Relaxed point defects in CuGaS2 (I-42d)

Each is one defect in a periodic cell, named by the atoms that it adds and removes. Nearby atoms may have rearranged, and its site needn't be the most stable one. Unless it was free, the lattice is the bulk crystal's, which may come from another functional.

Cu in place of one Ga atom (Cu13Ga11S24, charge -2), relaxed in r2SCAN+rVV10:
48
Lattice="2.6485 -7.9454 -5.2394 2.6485 7.9454 -5.2394 7.9454 -2.6485 5.2394" pbc="T T T"
Cu 5.287 0.005 -10.453
Cu 5.33 -2.653 -7.857
Cu 5.269 2.64 -7.854
Ga 7.903 -0.072 -7.822
S 3.97 -3.968 -6.553
S 6.597 -1.32 -6.552
S 3.989 1.321 -6.542
Cu 7.911 -2.631 -5.272
Cu 2.67 2.622 -5.258
Ga 5.308 -5.301 -5.247
Cu 2.666 -2.634 -5.215
Cu 5.293 -0.001 -5.232
Ga 10.553 0.002 -5.23
Cu 7.935 2.626 -5.199
Ga 5.298 5.26 -5.238
S 3.986 -6.618 -3.927
S 6.609 -3.964 -3.931
S 11.907 -3.972 -3.911
S 3.97 -1.312 -3.934
S 9.246 -1.338 -3.938
S 6.626 1.296 -3.935
S 3.987 3.944 -3.923
Ga 5.225 -2.614 -2.658
Ga 5.38 2.601 -2.66
Cu 7.94 -5.288 -2.624
Ga 10.631 -2.576 -2.577
Cu 2.649 -0.035 -2.614
Cu 7.948 0.017 -2.622
Ga 10.596 2.636 -2.612
S 9.261 -9.264 -1.304
S 6.614 -6.623 -1.327
S 3.979 -3.997 -1.307
S 9.277 -3.973 -1.321
S 1.312 -1.333 -1.286
S 6.626 -1.336 -1.319
S 3.975 1.331 -1.326
S 9.274 1.324 -1.291
S 6.623 3.988 -1.299
Ga 7.955 -2.652 -0.017
Cu 5.305 0.004 -0.019
Ga 7.954 2.674 -0.009
S 9.255 -6.619 1.293
S 6.635 -3.974 1.31
S 3.979 -1.328 1.285
S 9.273 -1.327 1.314
S 6.627 1.327 1.303
Cu 5.296 -2.648 2.614
Ga 7.952 -0.002 2.62

Cu in place of one Ga atom (Cu13Ga11S24, charge -1, atomic moments summing to 0.9 μB), relaxed in r2SCAN+rVV10:
48
Lattice="2.6485 -7.9454 -5.2394 2.6485 7.9454 -5.2394 7.9454 -2.6485 5.2394" pbc="T T T"
Cu 5.294 0.007 -10.462
Cu 5.33 -2.656 -7.869
Cu 5.261 2.638 -7.862
Ga 7.913 -0.049 -7.836
S 3.97 -3.963 -6.552
S 6.582 -1.31 -6.565
S 4.009 1.311 -6.547
Cu 7.896 -2.619 -5.279
Cu 2.682 2.615 -5.271
Ga 5.31 -5.296 -5.248
Cu 2.665 -2.635 -5.216
Cu 5.299 -0.005 -5.227
Ga 10.565 0 -5.237
Cu 7.931 2.626 -5.207
Ga 5.297 5.267 -5.239
S 3.983 -6.612 -3.931
S 6.605 -3.956 -3.926
S 11.918 -3.971 -3.92
S 3.969 -1.317 -3.93
S 9.249 -1.334 -3.934
S 6.626 1.309 -3.93
S 3.986 3.939 -3.922
Cu 7.935 -5.285 -2.628
Ga 5.23 -2.614 -2.634
Ga 10.627 -2.6 -2.586
Cu 2.653 -0.032 -2.616
Cu 7.939 0.018 -2.624
Ga 5.367 2.605 -2.637
Ga 10.598 2.639 -2.613
S 9.266 -9.268 -1.308
S 6.615 -6.619 -1.323
S 3.974 -4 -1.302
S 9.278 -3.978 -1.322
S 1.315 -1.329 -1.29
S 6.626 -1.331 -1.311
S 3.976 1.325 -1.32
S 9.274 1.316 -1.295
S 6.62 3.997 -1.293
Ga 7.952 -2.659 -0.012
Cu 5.301 -0.003 -0.012
Ga 7.948 2.667 0.005
S 9.261 -6.621 1.296
S 6.629 -3.978 1.312
S 3.975 -1.33 1.295
S 9.278 -1.332 1.31
S 6.622 1.325 1.307
Cu 5.297 -2.653 2.612
Ga 7.953 -0.002 2.622

Ga in place of one S atom (Cu12Ga13S23, charge +1), relaxed in r2SCAN+rVV10:
48
Lattice="2.6485 -7.9454 -5.2394 2.6485 7.9454 -5.2394 7.9454 -2.6485 5.2394" pbc="T T T"
Cu 5.443 -2.575 -7.949
Ga 7.818 -0.107 -7.753
Cu 5.064 2.789 -7.671
S 3.994 -3.82 -6.728
S 4.044 1.203 -6.541
S 6.676 -1.506 -6.389
Ga 5.152 -5.212 -5.362
Cu 2.697 -2.641 -5.29
Cu 2.747 2.609 -5.287
Ga 5.383 -0.095 -5.176
Ga 10.581 0 -5.231
Cu 8.061 -2.799 -5.146
Ga 3.798 -6.657 -3.958
S 11.962 -3.983 -3.96
S 4.033 3.953 -3.964
S 6.602 -4.059 -3.939
S 3.976 -1.354 -3.91
S 9.311 -1.357 -3.912
S 6.673 1.304 -3.922
Cu 7.954 -5.344 -2.635
Ga 5.343 -2.683 -2.649
Ga 10.605 -2.702 -2.629
Cu 2.708 0.039 -2.635
Cu 7.984 -0.023 -2.615
Ga 5.332 2.623 -2.619
S 9.314 -9.169 -1.367
S 6.633 -6.674 -1.327
S 4.011 -4.018 -1.322
S 9.261 -4 -1.341
S 1.402 -1.302 -1.313
S 6.624 -1.322 -1.323
S 9.351 1.291 -1.34
S 3.974 1.363 -1.307
S 6.698 3.955 -1.339
Cu 10.36 5.148 -0.269
Cu 5.349 -5.34 -0.013
Ga 2.727 -2.653 0.027
Ga 7.969 -2.638 -0.034
Cu 5.272 -0.024 -0.031
Ga 7.989 2.594 -0.049
S 6.628 1.316 1.244
S 9.328 -6.606 1.26
S 6.658 -3.98 1.289
S 9.326 -1.324 1.262
S 3.996 -1.31 1.352
Ga 8.022 0.068 2.523
Ga 7.992 -5.28 2.61
Cu 5.375 -2.633 2.619

Ga in place of one S atom (Cu12Ga13S23, charge +3), relaxed in r2SCAN+rVV10:
48
Lattice="2.6485 -7.9454 -5.2394 2.6485 7.9454 -5.2394 7.9454 -2.6485 5.2394" pbc="T T T"
Cu 5.366 -2.663 -7.891
Ga 7.972 -0.125 -7.756
Cu 5.084 2.798 -7.68
S 3.972 -3.898 -6.628
S 4.029 1.238 -6.558
S 6.654 -1.451 -6.479
Ga 5.318 -5.223 -5.375
Cu 2.728 2.617 -5.294
Cu 8.014 -2.746 -5.206
Ga 5.363 -0.063 -5.188
Ga 10.597 0.002 -5.229
Ga 3.701 -6.64 -3.924
S 6.625 -4.009 -3.939
S 11.957 -4.017 -3.913
S 3.971 -1.344 -3.936
S 9.299 -1.344 -3.936
S 6.683 1.305 -3.94
S 4.019 3.934 -3.944
Cu 7.946 -5.325 -2.663
Ga 10.588 -2.691 -2.625
Ga 5.321 -2.64 -2.634
Cu 2.692 0.02 -2.646
Cu 7.987 -0.017 -2.632
Ga 5.362 2.622 -2.632
S 9.319 -9.212 -1.334
S 6.645 -6.636 -1.332
S 4.015 -4.01 -1.319
S 9.26 -4 -1.343
S 1.404 -1.298 -1.303
S 6.642 -1.311 -1.332
S 3.997 1.32 -1.326
S 9.337 1.293 -1.342
S 6.687 3.968 -1.335
Cu 10.373 5.108 -0.214
Cu 10.606 -5.28 -0.06
Cu 5.348 -5.328 -0.018
Ga 2.7 -2.668 0.031
Ga 7.967 -2.637 -0.032
Cu 5.296 -0.026 -0.035
Ga 7.978 2.588 -0.05
S 9.321 -6.593 1.268
S 6.65 -3.974 1.284
S 4.026 -1.321 1.323
S 9.333 -1.331 1.261
S 6.635 1.312 1.268
Ga 8.012 0.02 2.529
Ga 7.972 -5.265 2.626
Cu 5.375 -2.638 2.612

Ga in place of one S atom (Cu12Ga13S23, charge -1), relaxed in r2SCAN+rVV10:
48
Lattice="2.6485 -7.9454 -5.2394 2.6485 7.9454 -5.2394 7.9454 -2.6485 5.2394" pbc="T T T"
Cu 5.399 -2.587 -7.894
Cu 4.972 2.796 -7.623
S 4.029 -3.885 -6.644
S 6.709 -1.409 -6.473
S 3.961 1.221 -6.447
Cu 2.727 -2.645 -5.271
Ga 5.204 -5.36 -5.157
Cu 8.053 -2.682 -5.187
Ga 5.388 -0.105 -5.209
Cu 2.669 2.657 -5.233
S 11.887 -4.04 -3.959
S 4.013 3.978 -3.963
Ga 3.555 -6.628 -3.941
S 6.693 -3.973 -3.936
S 4.004 -1.349 -3.883
S 9.354 -1.327 -3.909
S 6.66 1.314 -3.938
Ga 5.193 -7.789 -2.629
Cu 7.955 -5.313 -2.602
Ga 5.371 -2.7 -2.643
Ga 10.628 -2.692 -2.621
Cu 2.683 0.022 -2.615
Cu 7.98 -0.015 -2.631
Ga 5.314 2.634 -2.634
S 9.214 -9.217 -1.442
S 6.691 -6.628 -1.252
S 3.993 -4.022 -1.341
S 9.287 -3.986 -1.305
S 1.326 -1.264 -1.286
S 6.64 -1.32 -1.321
S 9.3 1.323 -1.327
S 4 1.361 -1.336
S 6.66 3.968 -1.342
Cu 10.319 5.203 -0.185
Ga 8.006 -7.934 0.01
Cu 5.335 -5.307 -0.004
Ga 2.693 -2.632 -0.009
Ga 7.972 -2.632 -0.02
Cu 5.276 -0.021 -0.047
Ga 7.906 2.598 -0.021
S 9.291 -6.534 1.313
S 6.628 -3.943 1.289
S 3.943 -1.293 1.285
S 9.283 -1.313 1.308
S 6.591 1.295 1.281
Cu 5.242 -2.637 2.539
Ga 7.941 -5.23 2.629
Ga 7.992 0.074 2.613

Ga in place of one S atom (Cu12Ga13S23, charge -3), loosely relaxed in r2SCAN+rVV10:
48
Lattice="2.6485 -7.9454 -5.2394 2.6485 7.9454 -5.2394 7.9454 -2.6485 5.2394" pbc="T T T"
Cu 5.359 -2.59 -7.882
Cu 5.138 2.766 -7.66
S 3.997 -3.903 -6.64
S 6.691 -1.379 -6.502
S 3.917 1.299 -6.414
Cu 2.688 -2.672 -5.253
Ga 5.367 -0.066 -5.265
Cu 8.015 -2.655 -5.191
Cu 2.635 2.73 -5.19
Ga 5.123 -5.462 -5.091
S 11.895 -4.014 -3.986
S 6.673 1.321 -3.97
S 4.03 4.016 -3.955
Ga 3.489 -6.604 -3.894
S 6.686 -3.976 -3.941
S 4.009 -1.346 -3.923
S 9.358 -1.329 -3.912
Ga 5.169 -7.762 -2.787
Ga 5.334 -2.731 -2.653
Ga 5.321 2.633 -2.652
Cu 7.932 -5.308 -2.578
Ga 10.666 -2.66 -2.611
Cu 2.698 0.024 -2.639
Cu 7.986 -0.004 -2.64
S 9.261 -9.292 -1.385
S 1.343 -1.307 -1.361
S 6.64 -1.329 -1.35
S 4.015 1.363 -1.366
S 6.682 -6.675 -1.267
S 3.973 -3.963 -1.282
S 9.294 -3.972 -1.31
S 9.263 1.351 -1.31
S 6.648 3.967 -1.331
Cu 5.259 -0.032 -0.072
Cu 10.514 5.163 -0.143
Ga 8.042 -7.934 0
Cu 5.355 -5.318 -0.043
Ga 2.725 -2.553 0.004
Ga 7.959 -2.631 -0.025
Ga 7.874 2.602 0.034
S 6.612 -3.944 1.264
S 4.023 -1.313 1.337
S 9.255 -1.307 1.313
S 6.552 1.265 1.309
S 9.271 -6.558 1.353
Ga 7.943 -5.252 2.596
Cu 5.3 -2.671 2.6
Ga 7.951 0.042 2.65

Ga in place of one S atom (Cu12Ga13S23, charge +2, atomic moments summing to 0.8 μB), relaxed in r2SCAN+rVV10:
48
Lattice="2.6485 -7.9454 -5.2394 2.6485 7.9454 -5.2394 7.9454 -2.6485 5.2394" pbc="T T T"
Cu 5.399 -2.624 -7.92
Ga 7.886 -0.12 -7.753
Cu 5.079 2.793 -7.682
S 3.979 -3.857 -6.683
S 4.042 1.223 -6.548
S 6.662 -1.49 -6.427
Ga 5.214 -5.229 -5.361
Cu 2.739 2.613 -5.289
Cu 8.036 -2.774 -5.172
Ga 5.372 -0.082 -5.178
S 4.03 3.947 -3.957
Ga 3.77 -6.646 -3.926
S 6.609 -4.036 -3.945
S 11.958 -3.998 -3.932
S 3.972 -1.351 -3.921
S 9.311 -1.347 -3.928
S 6.675 1.305 -3.931
Cu 7.945 -5.333 -2.654
Ga 5.333 -2.664 -2.642
Ga 10.598 -2.692 -2.622
Cu 2.702 0.031 -2.641
Cu 7.986 -0.022 -2.626
Ga 5.345 2.625 -2.623
S 9.324 -9.195 -1.35
S 6.637 -6.656 -1.333
S 4.016 -4.015 -1.321
S 9.256 -3.998 -1.343
S 1.402 -1.296 -1.31
S 6.628 -1.314 -1.329
S 3.983 1.348 -1.314
S 9.346 1.288 -1.341
S 6.696 3.964 -1.335
Cu 10.373 5.129 -0.231
Cu 10.621 -5.281 -0.06
Ga 7.987 2.591 -0.051
Ga 7.946 -7.942 0
Cu 5.348 -5.336 -0.015
Ga 2.715 -2.657 0.023
Ga 7.965 -2.633 -0.034
Cu 5.28 -0.025 -0.032
S 9.324 -6.598 1.26
S 6.658 -3.978 1.285
S 4.009 -1.318 1.34
S 9.33 -1.329 1.26
S 6.631 1.316 1.253
Ga 8.018 0.042 2.523
Ga 7.983 -5.273 2.619
Cu 5.378 -2.637 2.615

Ga in place of one S atom (Cu12Ga13S23, charge -2, atomic moments summing to 0.6 μB), relaxed in r2SCAN+rVV10:
48
Lattice="2.6485 -7.9454 -5.2394 2.6485 7.9454 -5.2394 7.9454 -2.6485 5.2394" pbc="T T T"
Cu 5.373 -2.587 -7.882
Cu 5.079 2.768 -7.662
S 4.011 -3.896 -6.641
S 6.699 -1.386 -6.49
S 3.934 1.271 -6.43
Cu 2.703 -2.662 -5.26
Cu 8.024 -2.666 -5.189
Ga 5.368 -0.082 -5.244
Cu 2.642 2.697 -5.203
Ga 5.175 -5.412 -5.133
S 11.885 -4.03 -3.971
S 6.666 1.313 -3.957
S 4.018 4 -3.958
Ga 3.539 -6.617 -3.924
S 6.689 -3.977 -3.937
S 4.003 -1.346 -3.906
S 9.351 -1.328 -3.908
Ga 5.196 -7.775 -2.709
Ga 5.354 -2.71 -2.652
Ga 5.318 2.633 -2.65
Cu 7.946 -5.31 -2.587
Ga 10.651 -2.671 -2.614
Cu 2.69 0.022 -2.627
Cu 7.979 -0.012 -2.634
S 9.227 -9.254 -1.409
S 4.012 1.361 -1.357
S 6.691 -6.651 -1.252
S 3.992 -3.988 -1.311
S 9.295 -3.977 -1.308
S 1.335 -1.292 -1.322
S 6.641 -1.329 -1.33
S 9.281 1.336 -1.322
S 6.645 3.966 -1.335
Cu 10.416 5.181 -0.165
Cu 5.27 -0.025 -0.058
Ga 8.021 -7.936 0.015
Cu 5.349 -5.31 -0.016
Ga 2.708 -2.604 -0.009
Ga 7.971 -2.632 -0.019
Ga 7.891 2.602 -0.002
S 9.276 -6.544 1.338
S 6.622 -3.94 1.284
S 3.982 -1.312 1.298
S 9.265 -1.307 1.32
S 6.575 1.287 1.291
Ga 7.941 -5.241 2.616
Cu 5.263 -2.654 2.573
Ga 7.963 0.058 2.638

Ga in place of one Cu atom (Cu11Ga13S24, charge +2), loosely relaxed in r2SCAN+rVV10:
48
Lattice="2.6485 -7.9454 -5.2394 2.6485 7.9454 -5.2394 7.9454 -2.6485 5.2394" pbc="T T T"
Cu 5.31 -2.642 -7.864
Ga 7.972 -0.07 -7.802
S 3.963 -3.94 -6.558
S 3.989 1.344 -6.55
S 6.601 -1.341 -6.532
Ga 5.337 -5.246 -5.307
Cu 7.922 -2.674 -5.226
Ga 5.282 0.003 -5.219
Ga 10.541 0.038 -5.186
Cu 2.661 2.642 -5.237
Ga 5.339 5.244 -5.188
Ga 2.65 7.944 -5.238
S 3.972 -6.62 -3.929
S 6.607 -3.987 -3.917
S 11.91 -3.966 -3.932
S 3.953 -1.324 -3.922
S 9.245 -1.339 -3.938
S 6.628 1.328 -3.94
S 3.959 3.967 -3.924
Ga 10.525 2.621 -2.662
Cu 2.628 -5.284 -2.633
Cu 7.947 -5.298 -2.627
Ga 5.296 -2.63 -2.62
Ga 10.552 -2.586 -2.56
Cu 2.649 0.012 -2.615
Cu 7.933 -0.004 -2.629
Ga 5.305 2.636 -2.629
Cu 7.943 5.277 -2.62
S 9.272 -9.269 -1.317
S 6.623 -6.614 -1.325
S 3.961 -3.975 -1.332
S 9.268 -3.987 -1.325
S 1.326 -1.32 -1.315
S 6.619 -1.31 -1.312
S 3.977 1.316 -1.311
S 9.274 1.293 -1.317
S 6.611 3.982 -1.31
Ga 7.908 2.602 -0.071
Cu 5.287 -5.295 -0.013
Cu 10.59 -5.278 0
Ga 7.943 -2.647 -0.029
Cu 5.309 0.007 0.002
S 9.271 -6.601 1.303
S 6.606 -3.965 1.288
S 3.993 -1.32 1.311
S 9.287 -1.34 1.29
S 6.626 1.324 1.314
Ga 8.02 0.029 2.559

One Cu vacancy (Cu23Ga24S48, charge -1), relaxed in r2SCAN+rVV10:
95
Lattice="-7.9454 -7.9454 -5.2394 7.9454 -7.9454 -5.2394 5.297 -5.297 10.4789" pbc="T T T"
S 1.289 -14.618 -9.224
Cu 0.027 -13.278 -7.893
S 1.335 -17.216 -6.56
S 1.323 -11.929 -6.563
S -3.971 -11.916 -6.543
Ga 0.006 -15.893 -5.261
Ga -5.32 -10.558 -5.272
Ga 0.003 -10.603 -5.251
Cu 2.648 -13.247 -5.247
Ga 5.332 -10.572 -5.207
Cu 2.659 -7.946 -5.24
S 6.659 -9.224 -3.986
S 3.974 -17.217 -3.923
S 1.324 -14.569 -3.931
S -1.33 -11.919 -3.933
S 3.969 -11.922 -3.936
S -3.974 -9.272 -3.926
S 1.324 -9.27 -3.937
S -1.33 -6.622 -3.936
S 3.977 -6.615 -3.927
Cu 7.922 -10.561 -2.652
Ga 5.326 -7.982 -2.664
Ga -5.322 -7.909 -2.659
Cu 2.649 -15.89 -2.617
Ga -0.004 -13.244 -2.622
Ga 5.299 -13.233 -2.623
Cu -2.651 -10.592 -2.621
Cu 2.65 -10.594 -2.625
Ga -0.003 -7.944 -2.623
Cu -2.651 -5.292 -2.623
Cu 2.654 -5.295 -2.618
S 4.025 -19.895 -1.253
S 1.324 -17.209 -1.302
S 3.977 -14.564 -1.307
S -3.967 -11.919 -1.306
S 1.325 -11.917 -1.311
S 6.632 -11.91 -1.317
S -1.323 -9.271 -1.308
S 3.979 -9.274 -1.316
S -3.971 -6.622 -1.316
S 1.323 -6.618 -1.31
S 6.617 -6.628 -1.322
S -1.329 -3.97 -1.316
Cu 0.001 -15.889 0.007
Cu 5.301 -15.896 0.001
Ga -2.648 -13.24 0.022
Ga 2.644 -13.249 0.007
Ga 7.954 -13.233 0.004
Cu -5.294 -10.59 -0.002
Cu -0.001 -10.596 0.005
Cu 5.303 -10.595 -0.004
Ga -2.658 -7.947 0.001
Ga 2.657 -7.949 -0.01
Cu -0.002 -5.289 -0.002
Cu 5.3 -5.306 -0.009
S 3.975 -17.223 1.307
S 1.311 -14.558 1.323
S 6.625 -14.565 1.31
S -1.325 -11.907 1.32
S 3.973 -11.914 1.309
S 9.284 -11.917 1.319
S 1.325 -9.264 1.307
S 6.626 -9.267 1.308
S -1.321 -6.622 1.308
S 3.975 -6.621 1.31
S 1.324 -3.963 1.306
Ga 2.645 -15.904 2.608
Ga 7.961 -15.887 2.627
Cu 5.297 -13.241 2.618
Ga 2.636 -10.599 2.628
Ga 7.955 -10.587 2.624
Cu 0.002 -7.942 2.622
Cu 5.3 -7.944 2.619
Ga 2.645 -5.283 2.612
Cu -0.039 -13.266 2.655
Cu 10.63 -13.211 2.654
Ga -2.68 -10.617 2.663
S 3.97 -14.57 3.923
S 9.284 -14.566 3.932
S 1.314 -11.919 3.932
S 6.623 -11.917 3.931
S -1.316 -9.269 3.928
S 3.974 -9.269 3.927
S 1.331 -6.618 3.93
S 6.621 -6.621 3.934
Cu 2.642 -13.248 5.234
Ga 5.303 -10.587 5.247
Ga 10.622 -10.625 5.208
Cu 2.655 -7.943 5.243
Ga -0.034 -10.62 5.275
S 1.324 -9.267 6.542
S 6.624 -9.266 6.558
S 3.972 -6.624 6.559
Ga 5.329 -7.918 7.897
S 6.57 -6.588 9.224
